Relaxed structures from a DFT study of As on Si's site at the 30° Shockley partial in Si (Fd-3m)

They can include metastable forms and reference structures, such as a clean host or a free molecule. Learned potentials proposed many of the starting structures, and made any amorphous part.

The defect in the perfect supercell (AsSi575), relaxed in r2SCAN:
576
Lattice="20.0042 -18.8602 0 20.0042 18.8602 0 0 0 15.3993" pbc="T T T"
Si 20.004 -16.502 0
Si 22.227 -15.717 0
Si 15.559 -13.358 -0.001
Si 22.226 -13.359 0
Si 17.782 -12.573 0
Si 24.449 -12.574 0.001
Si 11.113 -10.215 -0.001
Si 17.781 -10.215 -0.001
Si 24.447 -10.216 0.001
Si 13.336 -9.43 -0.001
Si 20.004 -9.43 0
Si 26.671 -9.432 0.003
Si 13.336 -7.072 0
Si 20.004 -7.072 0
Si 26.666 -7.076 -0.001
Si 8.891 -6.287 0
Si 15.559 -6.287 0
Si 22.227 -6.286 0
Si 28.888 -6.276 0.02
Si 8.891 -3.929 0
Si 15.559 -3.929 0
Si 22.225 -3.929 0
Si 28.886 -3.922 0.001
Si 35.57 -3.923 0.007
Si 4.447 -3.143 0
Si 11.114 -3.144 0
Si 17.781 -3.144 0
Si 24.447 -3.142 0.001
Si 31.108 -3.142 0.017
Si 4.446 -0.786 0
Si 11.114 -0.787 0
Si 17.782 -0.786 0
Si 24.448 -0.785 -0.001
Si 37.788 -0.784 0.001
Si 0.002 0.001 0
Si 6.669 -0.001 0
Si 13.337 -0.002 0
Si 20.004 0 0
Si 26.669 0.002 0
Si 33.341 0.002 0.002
Si 6.668 2.357 0.001
Si 13.337 2.355 0
Si 20.005 2.357 0
Si 26.671 2.359 -0.001
Si 33.34 2.36 -0.001
Si 8.891 3.141 0
Si 15.559 3.141 0
Si 22.227 3.143 -0.001
Si 28.894 3.144 -0.001
Si 35.563 3.144 0
Si 8.889 5.498 0.002
Si 15.561 5.498 0.002
Si 22.228 5.501 0
Si 28.895 5.502 -0.001
Si 11.113 6.279 0.001
Si 17.783 6.284 0
Si 24.45 6.287 -0.001
Si 31.117 6.288 -0.001
Si 11.11 8.636 0.008
Si 17.786 8.641 0.002
Si 24.45 8.644 0
Si 20.007 9.429 0
Si 26.673 9.43 -0.001
Si 20.008 11.786 0.001
Si 26.673 11.788 0
Si 22.229 12.574 0
Si 22.229 14.931 0
Si 17.789 15.72 0
Si 13.37 11.762 0.058
Si 18.894 -15.716 1.925
Si 18.893 -13.358 1.925
Si 25.559 -13.36 1.926
Si 14.448 -12.573 1.924
Si 21.116 -12.573 1.925
Si 14.448 -10.215 1.924
Si 21.115 -10.215 1.925
Si 27.78 -10.219 1.928
Si 10.002 -9.43 1.924
Si 16.67 -9.43 1.924
Si 23.337 -9.429 1.926
Si 10.002 -7.072 1.925
Si 16.671 -7.072 1.924
Si 23.337 -7.072 1.925
Si 30.001 -7.079 1.934
Si 12.225 -6.287 1.925
Si 18.893 -6.286 1.925
Si 25.559 -6.285 1.927
Si 32.216 -6.278 1.939
Si 5.557 -3.93 1.925
Si 12.225 -3.93 1.925
Si 18.893 -3.929 1.925
Si 25.558 -3.928 1.925
Si 32.234 -3.923 1.933
Si 7.78 -3.144 1.925
Si 14.448 -3.144 1.925
Si 21.115 -3.143 1.925
Si 27.778 -3.14 1.93
Si 34.456 -3.138 1.93
Si 1.112 -0.786 1.925
Si 7.78 -0.787 1.925
Si 14.448 -0.787 1.925
Si 21.115 -0.786 1.925
Si 27.781 -0.783 1.924
Si 34.453 -0.781 1.927
Si 3.335 0 1.925
Si 10.003 -0.002 1.925
Si 16.67 -0.001 1.925
Si 23.337 0.001 1.925
Si 30.004 0 1.926
Si 36.677 0.002 1.926
Si 3.334 2.357 1.925
Si 10.002 2.356 1.926
Si 16.671 2.357 1.925
Si 23.338 2.358 1.924
Si 30.006 2.358 1.923
Si 36.675 2.36 1.925
Si 5.556 3.142 1.925
Si 12.225 3.141 1.925
Si 18.893 3.142 1.925
Si 25.56 3.144 1.924
Si 32.228 3.144 1.925
Si 12.225 5.498 1.927
Si 18.894 5.5 1.925
Si 25.561 5.502 1.924
Si 32.229 5.502 1.924
Si 7.778 6.284 1.927
Si 14.447 6.284 1.925
Si 21.116 6.286 1.925
Si 27.784 6.287 1.924
Si 14.451 8.643 1.931
Si 21.117 8.643 1.925
Si 27.784 8.645 1.924
Si 9.998 9.425 1.931
Si 16.673 9.428 1.924
Si 23.339 9.43 1.925
Si 16.671 11.784 1.93
Si 23.339 11.787 1.925
Si 18.895 12.575 1.923
Si 25.562 12.573 1.925
Si 18.895 14.932 1.926
Si 21.118 15.717 1.925
Si 20.004 -16.502 3.85
Si 22.227 -15.717 3.85
Si 15.559 -13.358 3.849
Si 22.226 -13.359 3.85
Si 17.782 -12.572 3.85
Si 11.114 -10.215 3.849
Si 17.782 -10.215 3.85
Si 13.336 -9.43 3.849
Si 20.004 -9.429 3.85
Si 13.336 -7.072 3.85
Si 20.004 -7.072 3.85
Si 8.891 -6.287 3.85
Si 15.559 -6.287 3.85
Si 8.891 -3.929 3.85
Si 15.559 -3.929 3.85
Si 22.226 -3.929 3.85
Si 4.446 -3.144 3.85
Si 11.114 -3.144 3.85
Si 17.782 -3.143 3.85
Si 4.446 -0.786 3.85
Si 11.114 -0.787 3.85
Si 24.449 -0.785 3.849
Si 6.669 -0.001 3.85
Si 13.336 -0.001 3.85
Si 20.004 0 3.85
Si 26.671 0.002 3.85
Si 20.005 2.357 3.85
Si 26.672 2.359 3.849
Si 33.34 2.36 3.85
Si 15.559 3.143 3.85
Si 22.227 3.143 3.849
Si 28.894 3.143 3.849
Si 35.563 3.145 3.85
Si 22.228 5.501 3.85
Si 28.895 5.501 3.849
Si 17.782 6.285 3.85
Si 24.45 6.287 3.849
Si 31.118 6.287 3.849
Si 24.45 8.644 3.85
Si 20.005 9.429 3.85
Si 26.673 9.43 3.85
Si 20.004 11.786 3.85
Si 26.672 11.787 3.85
Si 22.227 12.574 3.849
Si 22.228 14.931 3.85
Si 24.449 -12.574 3.85
Si 24.448 -10.217 3.85
Si 26.67 -9.431 3.852
Si 26.67 -7.074 3.851
Si 22.226 -6.286 3.85
Si 28.89 -6.284 3.855
Si 28.894 -3.928 3.851
Si 35.567 -3.928 3.853
Si 24.448 -3.142 3.85
Si 31.115 -3.14 3.853
Si 17.781 -0.786 3.85
Si 31.118 -0.783 3.85
Si 37.787 -0.784 3.85
Si 0.002 0.001 3.85
Si 33.34 0.003 3.851
Si 6.668 2.357 3.85
Si 13.336 2.356 3.85
Si 8.891 3.141 3.85
Si 8.889 5.499 3.851
Si 15.56 5.5 3.851
Si 11.112 6.283 3.851
Si 11.113 8.64 3.854
Si 17.783 8.643 3.851
Si 13.335 9.427 3.852
Si 13.342 11.784 3.854
Si 15.56 12.576 3.852
Si 17.785 15.719 3.85
Si 18.893 -15.716 5.774
Si 18.893 -13.358 5.774
Si 25.56 -13.361 5.775
Si 14.448 -12.572 5.774
Si 21.115 -12.573 5.775
Si 14.448 -10.215 5.774
Si 21.115 -10.216 5.775
Si 27.782 -10.218 5.775
Si 10.002 -9.43 5.774
Si 16.671 -9.429 5.774
Si 23.337 -9.43 5.775
Si 10.002 -7.072 5.774
Si 16.671 -7.072 5.775
Si 23.337 -7.073 5.775
Si 30.005 -7.075 5.776
Si 12.225 -6.287 5.774
Si 18.893 -6.286 5.775
Si 25.558 -6.285 5.775
Si 32.225 -6.283 5.775
Si 5.557 -3.93 5.774
Si 12.225 -3.929 5.775
Si 18.893 -3.929 5.775
Si 25.559 -3.928 5.774
Si 32.231 -3.927 5.775
Si 7.78 -3.144 5.774
Si 14.448 -3.144 5.774
Si 21.115 -3.143 5.775
Si 27.78 -3.141 5.775
Si 34.452 -3.14 5.775
Si 1.112 -0.786 5.775
Si 7.78 -0.787 5.775
Si 14.448 -0.786 5.775
Si 21.115 -0.786 5.774
Si 27.782 -0.784 5.774
Si 34.453 -0.783 5.774
Si 3.335 0 5.775
Si 10.002 -0.001 5.775
Si 16.67 0 5.775
Si 23.337 0.001 5.774
Si 30.004 0.003 5.774
Si 36.676 0.002 5.775
Si 3.334 2.357 5.775
Si 10.002 2.356 5.775
Si 16.67 2.358 5.775
Si 23.338 2.358 5.774
Si 30.006 2.36 5.774
Si 36.675 2.359 5.774
Si 5.557 3.142 5.775
Si 12.225 3.141 5.775
Si 18.893 3.143 5.774
Si 25.56 3.144 5.774
Si 32.229 3.145 5.774
Si 12.225 5.499 5.775
Si 18.894 5.5 5.775
Si 25.561 5.502 5.774
Si 32.229 5.503 5.774
Si 7.778 6.285 5.775
Si 14.447 6.285 5.775
Si 21.116 6.287 5.774
Si 27.784 6.286 5.774
Si 14.449 8.642 5.775
Si 21.116 8.644 5.775
Si 27.784 8.644 5.774
Si 9.999 9.429 5.776
Si 16.671 9.429 5.775
Si 23.338 9.43 5.774
Si 16.672 11.786 5.775
Si 23.337 11.787 5.774
Si 18.894 12.574 5.775
Si 25.561 12.573 5.774
Si 18.895 14.931 5.775
Si 21.117 15.717 5.774
Si 20.004 -16.502 7.699
Si 22.227 -15.717 7.7
Si 15.559 -13.358 7.699
Si 22.226 -13.359 7.7
Si 17.782 -12.572 7.699
Si 24.449 -12.574 7.7
Si 11.114 -10.215 7.699
Si 17.782 -10.215 7.699
Si 24.448 -10.217 7.7
Si 13.336 -9.429 7.699
Si 20.004 -9.429 7.7
Si 26.671 -9.431 7.699
Si 13.336 -7.072 7.699
Si 20.004 -7.072 7.7
Si 26.67 -7.073 7.699
Si 8.891 -6.287 7.699
Si 15.559 -6.287 7.699
Si 22.228 -6.287 7.7
Si 28.89 -6.284 7.696
Si 8.891 -3.929 7.699
Si 15.559 -3.929 7.7
Si 22.226 -3.929 7.7
Si 28.893 -3.927 7.699
Si 35.566 -3.927 7.697
Si 4.446 -3.144 7.699
Si 11.113 -3.144 7.699
Si 17.781 -3.143 7.7
Si 24.448 -3.142 7.699
Si 31.114 -3.139 7.695
Si 4.446 -0.786 7.699
Si 11.114 -0.786 7.7
Si 17.781 -0.786 7.699
Si 24.449 -0.785 7.699
Si 31.118 -0.782 7.698
Si 37.787 -0.784 7.699
Si 0.001 0.001 7.699
Si 6.668 -0.001 7.7
Si 13.336 -0.001 7.7
Si 20.004 0 7.699
Si 26.671 0.002 7.698
Si 33.34 0.003 7.698
Si 6.668 2.356 7.7
Si 13.336 2.356 7.7
Si 20.005 2.357 7.699
Si 26.672 2.359 7.699
Si 33.34 2.36 7.699
Si 8.89 3.142 7.7
Si 15.558 3.143 7.7
Si 22.227 3.143 7.699
Si 28.895 3.143 7.699
Si 35.563 3.145 7.699
Si 8.889 5.499 7.7
Si 15.559 5.502 7.7
Si 22.228 5.501 7.699
Si 28.896 5.501 7.699
Si 11.112 6.283 7.7
Si 17.782 6.286 7.7
Si 24.45 6.287 7.699
Si 31.118 6.288 7.699
Si 11.113 8.641 7.698
Si 17.784 8.643 7.699
Si 24.45 8.644 7.699
Si 13.334 9.428 7.699
Si 20.005 9.43 7.7
Si 26.672 9.43 7.699
Si 13.341 11.784 7.697
Si 20.004 11.787 7.7
Si 26.672 11.788 7.699
Si 15.56 12.576 7.699
Si 22.227 12.574 7.7
Si 22.228 14.931 7.699
Si 17.784 15.719 7.699
Si 18.894 -15.716 9.624
Si 18.893 -13.358 9.624
Si 25.559 -13.36 9.625
Si 14.448 -12.573 9.624
Si 21.115 -12.573 9.624
Si 14.448 -10.215 9.624
Si 21.115 -10.216 9.625
Si 27.781 -10.219 9.623
Si 10.002 -9.43 9.624
Si 16.67 -9.43 9.624
Si 23.338 -9.43 9.624
Si 10.002 -7.072 9.624
Si 16.67 -7.072 9.624
Si 23.338 -7.073 9.626
Si 30.001 -7.078 9.617
Si 12.225 -6.287 9.624
Si 18.892 -6.287 9.624
Si 25.561 -6.284 9.624
Si 32.216 -6.276 9.612
Si 5.557 -3.93 9.624
Si 12.225 -3.929 9.624
Si 18.892 -3.929 9.624
Si 25.557 -3.928 9.624
Si 32.233 -3.921 9.617
Si 7.78 -3.144 9.624
Si 14.447 -3.144 9.624
Si 21.114 -3.143 9.624
Si 27.778 -3.139 9.62
Si 34.455 -3.138 9.62
Si 1.112 -0.786 9.624
Si 7.78 -0.786 9.624
Si 14.448 -0.787 9.624
Si 21.115 -0.786 9.624
Si 27.781 -0.782 9.624
Si 34.453 -0.781 9.622
Si 3.335 0 9.624
Si 10.002 -0.001 9.625
Si 16.67 -0.001 9.624
Si 23.337 0.001 9.623
Si 30.004 0 9.623
Si 36.676 0.002 9.623
Si 3.334 2.357 9.624
Si 10.002 2.357 9.625
Si 16.671 2.357 9.624
Si 23.338 2.358 9.624
Si 30.006 2.359 9.625
Si 36.675 2.36 9.624
Si 5.557 3.142 9.625
Si 12.225 3.141 9.625
Si 18.893 3.142 9.624
Si 25.56 3.145 9.623
Si 32.229 3.145 9.624
Si 12.225 5.498 9.623
Si 18.894 5.5 9.624
Si 25.561 5.502 9.624
Si 32.229 5.502 9.624
Si 7.778 6.284 9.624
Si 14.447 6.285 9.627
Si 21.116 6.286 9.624
Si 27.784 6.287 9.624
Si 14.451 8.645 9.621
Si 21.117 8.643 9.624
Si 27.784 8.645 9.624
Si 9.999 9.426 9.621
Si 16.673 9.428 9.626
Si 23.339 9.43 9.624
Si 16.671 11.784 9.62
Si 23.339 11.787 9.624
Si 18.895 12.575 9.626
Si 25.562 12.573 9.624
Si 18.895 14.932 9.623
Si 21.118 15.717 9.624
Si 20.004 -16.502 11.549
Si 22.227 -15.717 11.549
Si 15.559 -13.358 11.549
Si 22.226 -13.359 11.55
Si 17.781 -12.573 11.549
Si 24.449 -12.574 11.55
Si 11.113 -10.215 11.549
Si 17.781 -10.215 11.549
Si 24.448 -10.216 11.549
Si 13.336 -9.429 11.549
Si 20.004 -9.43 11.549
Si 26.672 -9.432 11.548
Si 13.336 -7.072 11.549
Si 20.003 -7.072 11.549
Si 8.891 -6.287 11.549
Si 15.559 -6.287 11.549
Si 22.226 -6.286 11.549
Si 28.891 -6.277 11.533
Si 8.891 -3.929 11.549
Si 15.559 -3.929 11.549
Si 22.225 -3.929 11.549
Si 28.886 -3.922 11.548
Si 35.569 -3.923 11.542
Si 4.447 -3.143 11.549
Si 11.114 -3.144 11.549
Si 17.781 -3.144 11.549
Si 24.447 -3.141 11.549
Si 31.107 -3.141 11.532
Si 4.446 -0.786 11.549
Si 11.114 -0.787 11.549
Si 17.782 -0.786 11.549
Si 24.448 -0.784 11.549
Si 37.788 -0.783 11.548
Si 0.002 0.001 11.55
Si 6.669 0 11.549
Si 13.336 -0.002 11.549
Si 20.004 0 11.549
Si 26.669 0.002 11.548
Si 33.341 0.002 11.547
Si 6.668 2.357 11.549
Si 13.337 2.356 11.549
Si 20.005 2.357 11.549
Si 26.671 2.36 11.549
Si 33.34 2.36 11.549
Si 15.559 3.141 11.549
Si 22.227 3.143 11.549
Si 28.894 3.145 11.549
Si 35.563 3.144 11.549
Si 8.888 5.499 11.549
Si 15.561 5.498 11.549
Si 22.228 5.501 11.549
Si 28.895 5.502 11.549
Si 11.113 6.279 11.55
Si 17.784 6.284 11.549
Si 24.45 6.287 11.549
Si 31.117 6.288 11.549
Si 11.11 8.637 11.543
Si 17.786 8.641 11.548
Si 24.451 8.644 11.549
Si 20.007 9.429 11.549
Si 26.673 9.43 11.549
Si 13.371 11.765 11.494
Si 20.007 11.786 11.549
Si 26.673 11.788 11.549
Si 22.229 12.574 11.549
Si 22.229 14.931 11.549
Si 17.789 15.72 11.549
Si 26.669 -7.076 11.553
Si 31.119 -0.78 11.551
Si 8.891 3.141 11.55
Si 13.334 9.411 11.556
Si 15.578 12.583 11.555
Si 18.893 -15.718 13.474
Si 18.892 -13.36 13.474
Si 25.56 -13.358 13.475
Si 14.447 -12.573 13.474
Si 21.115 -12.574 13.475
Si 14.447 -10.215 13.474
Si 21.115 -10.216 13.474
Si 27.778 -10.214 13.476
Si 10.002 -9.43 13.474
Si 16.67 -9.43 13.474
Si 23.338 -9.43 13.474
Si 10.002 -7.072 13.474
Si 16.67 -7.072 13.474
Si 23.336 -7.073 13.474
Si 29.94 -7.094 13.477
Si 12.225 -6.287 13.474
Si 18.893 -6.286 13.474
Si 25.558 -6.284 13.475
As 32.229 -6.287 13.476
Si 5.558 -3.93 13.474
Si 12.225 -3.93 13.474
Si 18.892 -3.929 13.474
Si 25.556 -3.927 13.474
Si 32.229 -3.861 13.474
Si 7.78 -3.144 13.474
Si 14.447 -3.144 13.474
Si 21.114 -3.143 13.474
Si 27.777 -3.138 13.474
Si 34.472 -3.142 13.475
Si 1.113 -0.785 13.474
Si 7.78 -0.787 13.474
Si 14.448 -0.787 13.474
Si 21.115 -0.786 13.474
Si 27.78 -0.781 13.474
Si 34.449 -0.78 13.474
Si 3.336 0 13.474
Si 10.003 -0.002 13.474
Si 16.67 -0.001 13.474
Si 23.337 0.001 13.474
Si 30.003 0.002 13.474
Si 36.677 -0.001 13.474
Si 3.334 2.358 13.475
Si 10.002 2.356 13.475
Si 16.671 2.356 13.474
Si 23.337 2.358 13.474
Si 30.006 2.36 13.473
Si 36.673 2.358 13.474
Si 5.558 3.144 13.475
Si 12.225 3.139 13.475
Si 18.893 3.142 13.474
Si 25.56 3.144 13.474
Si 32.228 3.145 13.474
Si 12.225 5.497 13.475
Si 18.895 5.499 13.474
Si 25.561 5.502 13.474
Si 32.229 5.502 13.474
Si 7.781 6.285 13.476
Si 14.448 6.279 13.475
Si 21.117 6.286 13.474
Si 27.784 6.287 13.474
Si 14.457 8.636 13.475
Si 21.118 8.643 13.474
Si 27.784 8.645 13.474
Si 10.008 9.412 13.476
Si 16.677 9.425 13.475
Si 23.34 9.43 13.474
Si 16.681 11.782 13.475
Si 23.339 11.787 13.474
Si 18.901 12.575 13.474
Si 25.562 12.573 13.474
Si 18.896 14.932 13.474
Si 21.12 15.718 13.474
Si 31.119 -0.78 15.396
Si 13.334 9.408 15.396
Si 15.577 12.582 15.395
